Relaxed surfaces of CoZnPt2 (P4/mmm)

Miller indices refer to the conventional cell with roughly a = 3.9 Å, c = 3.6 Å. A slab's termination, or an adsorbate's site, needn't be the most stable one. Unless it was free, the lattice is the bulk crystal's, which may come from another functional.

A (111) slab (10 Co, 20 Pt and 10 Zn atoms), relaxed in r2SCAN:
40
Lattice="5.6001 0 0 0 9.0332 0 0 0 23.0082" pbc="T T F"
Zn 2.8 0.029 7.039
Zn 0 4.545 7.039
Co 0 0.049 7.117
Co 2.8 4.565 7.117
Pt 1.393 2.321 7.189
Pt 4.207 2.321 7.189
Pt 1.407 6.837 7.189
Pt 4.194 6.837 7.189
Pt 1.409 0.46 9.314
Pt 4.191 0.46 9.314
Co 0 2.73 9.321
Zn 2.8 2.734 9.331
Pt 1.391 4.976 9.314
Pt 4.209 4.976 9.314
Co 2.8 7.246 9.321
Zn 0 7.251 9.331
Zn 0 1.045 11.504
Co 2.8 1.045 11.504
Pt 1.4 3.303 11.504
Pt 4.2 3.303 11.504
Co 0 5.561 11.504
Zn 2.8 5.561 11.504
Pt 1.4 7.82 11.504
Pt 4.2 7.82 11.504
Pt 1.409 1.63 13.694
Pt 4.191 1.63 13.694
Zn 0 3.872 13.677
Co 2.8 3.876 13.687
Pt 1.391 6.147 13.694
Pt 4.209 6.147 13.694
Co 0 8.393 13.687
Zn 2.8 8.389 13.677
Pt 1.407 4.285 15.82
Pt 4.194 4.285 15.82
Pt 1.393 8.802 15.82
Pt 4.207 8.802 15.82
Co 0 2.041 15.891
Co 2.8 6.557 15.891
Zn 2.8 2.061 15.969
Zn 0 6.577 15.969

A (212) slab (18 Co, 36 Pt and 18 Zn atoms), relaxed in r2SCAN with the first 32 atoms held:
72
Lattice="8.6765 0 0 2.895 10.2264 0 0 0 24.867" pbc="T T F"
Pt 4.698 0.509 10.241
Zn 5.422 3.065 10.241
Pt 6.146 5.622 10.241
Zn 6.869 8.178 10.241
Pt 2.891 2.554 10.868
Co 3.615 5.11 10.868
Pt 4.338 7.667 10.868
Co 5.062 10.223 10.868
Zn 9.036 2.042 11.494
Pt 9.76 4.599 11.494
Zn 10.484 7.155 11.494
Pt 11.208 9.712 11.494
Pt 6.505 1.53 12.12
Co 7.229 4.087 12.12
Pt 7.953 6.644 12.12
Co 8.677 9.2 12.12
Zn 3.974 1.019 12.747
Pt 4.698 3.575 12.747
Zn 5.422 6.132 12.747
Pt 6.146 8.689 12.747
Pt 1.443 0.507 13.373
Co 2.167 3.064 13.373
Pt 2.891 5.62 13.373
Co 3.615 8.177 13.373
Pt 8.313 2.552 13.999
Zn 9.036 5.109 13.999
Pt 9.76 7.665 13.999
Zn 10.484 10.222 13.999
Co 5.782 2.04 14.626
Pt 6.505 4.597 14.626
Co 7.229 7.154 14.626
Pt 7.953 9.71 14.626
Co 8.527 3.02 7.237
Co 9.974 8.133 7.237
Pt 7.777 0.447 7.326
Pt 9.225 5.56 7.326
Zn 6.745 5.061 7.654
Zn 8.193 10.174 7.654
Pt 6.057 2.492 7.804
Pt 7.504 7.605 7.804
Co 3.603 1.979 8.349
Co 5.051 7.092 8.349
Pt 4.309 4.536 8.422
Pt 5.756 9.65 8.422
Pt 1.125 1.498 8.92
Zn 1.84 4.024 8.898
Pt 2.573 6.611 8.92
Zn 3.288 9.137 8.898
Co 7.24 1.056 9.666
Pt 7.977 3.61 9.652
Co 8.688 6.169 9.666
Pt 9.424 8.723 9.652
Pt 3.207 1.518 15.227
Zn 3.959 4.058 15.187
Pt 4.654 6.631 15.227
Zn 5.406 9.171 15.187
Pt 1.409 3.618 15.931
Pt 2.857 8.732 15.931
Co 0.687 1.111 15.98
Co 2.134 6.224 15.98
Pt 6.889 0.586 16.463
Pt 8.336 5.699 16.463
Zn 7.629 3.109 16.605
Zn 9.076 8.222 16.605
Pt 5.141 2.616 17.037
Pt 6.589 7.73 17.037
Co 4.417 0.084 17.114
Co 5.865 5.197 17.114
Pt 3.404 4.725 17.559
Pt 4.852 9.838 17.559
Zn 2.623 2.126 17.699
Zn 4.07 7.239 17.699

A (221) slab (16 Co, 32 Pt and 16 Zn atoms, net moment 0.3 μB), relaxed in r2SCAN:
64
Lattice="5.6001 0 0 0 15.2417 0 0 0 24.6368" pbc="T T F"
Pt 1.409 0.979 7.242
Pt 4.191 0.979 7.242
Zn 0 14.111 7.704
Co 2.8 14.16 7.819
Zn 2.8 6.622 7.928
Co 0 6.595 7.996
Pt 1.422 4.528 8.482
Pt 4.178 4.528 8.482
Pt 1.399 12.094 8.451
Pt 4.201 12.094 8.451
Zn 0 2.351 8.945
Co 0 9.949 8.926
Zn 2.8 9.912 8.91
Co 2.8 2.321 8.959
Pt 1.403 7.887 9.717
Pt 4.197 7.887 9.717
Pt 1.39 0.126 9.786
Pt 4.21 0.126 9.786
Zn 0 5.603 10.406
Co 2.8 5.612 10.387
Co 0 13.17 10.358
Zn 2.8 13.163 10.381
Pt 1.399 3.352 10.995
Pt 4.201 3.352 10.995
Pt 1.4 10.94 10.99
Pt 4.2 10.94 10.99
Zn 2.8 1.249 11.715
Co 0 1.252 11.705
Zn 0 8.856 11.75
Co 2.8 8.872 11.75
Pt 1.402 6.702 12.326
Pt 4.199 6.702 12.326
Pt 1.402 14.313 12.311
Pt 4.199 14.313 12.311
Co 0 4.521 12.932
Zn 2.8 4.524 12.922
Co 2.8 12.142 12.886
Zn 0 12.159 12.887
Pt 1.399 2.42 13.642
Pt 4.201 2.42 13.642
Pt 1.4 10.074 13.647
Pt 4.2 10.074 13.647
Zn 0 0.17 14.23
Co 2.8 0.16 14.25
Co 0 7.844 14.278
Zn 2.8 7.852 14.255
Pt 1.39 5.647 14.851
Pt 4.21 5.647 14.851
Pt 1.403 13.128 14.92
Pt 4.197 13.128 14.92
Zn 0 3.422 15.692
Co 2.8 3.452 15.678
Co 0 11.065 15.711
Zn 2.8 11.102 15.727
Pt 1.422 1.245 16.155
Pt 4.178 1.245 16.155
Pt 1.399 8.921 16.186
Pt 4.201 8.921 16.186
Co 0 14.419 16.64
Zn 2.8 14.393 16.709
Co 2.8 6.854 16.818
Zn 0 6.903 16.933
Pt 1.409 4.794 17.395
Pt 4.191 4.794 17.395

A (112) slab (16 Co, 32 Pt and 16 Zn atoms, net moment 0.3 μB), relaxed in r2SCAN:
64
Lattice="5.6001 0 0 0 13.2545 0 0 0 26.1986" pbc="T T F"
Zn 2.8 0.431 7.29
Co 0 0.48 7.356
Pt 1.394 8.784 7.989
Pt 4.207 8.784 7.989
Pt 1.402 2.427 8.063
Pt 4.199 2.427 8.063
Zn 0 4.511 8.438
Co 2.8 4.494 8.53
Zn 0 10.823 8.579
Co 2.8 10.756 8.732
Pt 1.407 12.87 9.283
Pt 4.193 12.87 9.283
Pt 1.403 6.448 9.355
Pt 4.197 6.448 9.355
Co 0 1.828 10.127
Co 0 8.571 10.135
Zn 2.8 1.804 10.155
Zn 2.8 8.542 10.175
Pt 1.396 4.011 10.748
Pt 4.204 4.011 10.748
Pt 1.395 10.679 11.003
Pt 4.205 10.679 11.003
Co 2.8 6.15 11.565
Zn 0 6.153 11.56
Zn 0 12.831 11.568
Co 2.8 12.81 11.581
Pt 1.397 1.674 12.372
Pt 4.203 1.674 12.372
Pt 1.396 8.278 12.381
Pt 4.204 8.278 12.381
Co 0 3.838 12.976
Zn 2.8 3.836 12.977
Co 0 10.37 13.222
Zn 2.8 10.372 13.222
Pt 1.396 5.93 13.817
Pt 4.204 5.93 13.817
Pt 1.397 12.534 13.826
Pt 4.203 12.534 13.826
Zn 0 1.376 14.63
Co 2.8 1.398 14.618
Zn 0 8.055 14.638
Co 2.8 8.058 14.633
Pt 1.395 3.529 15.196
Pt 4.205 3.529 15.196
Pt 1.396 10.197 15.451
Pt 4.204 10.197 15.451
Zn 2.8 5.665 16.023
Zn 2.8 12.403 16.044
Co 0 5.637 16.063
Co 0 12.379 16.072
Pt 1.403 7.76 16.843
Pt 4.197 7.76 16.843
Pt 1.407 1.338 16.915
Pt 4.193 1.338 16.915
Co 2.8 3.452 17.467
Zn 0 3.385 17.619
Co 2.8 9.713 17.669
Zn 0 9.696 17.761
Pt 1.402 11.78 18.135
Pt 4.199 11.78 18.135
Pt 1.394 5.424 18.21
Pt 4.207 5.424 18.21
Co 0 0.473 18.843
Zn 2.8 0.522 18.909
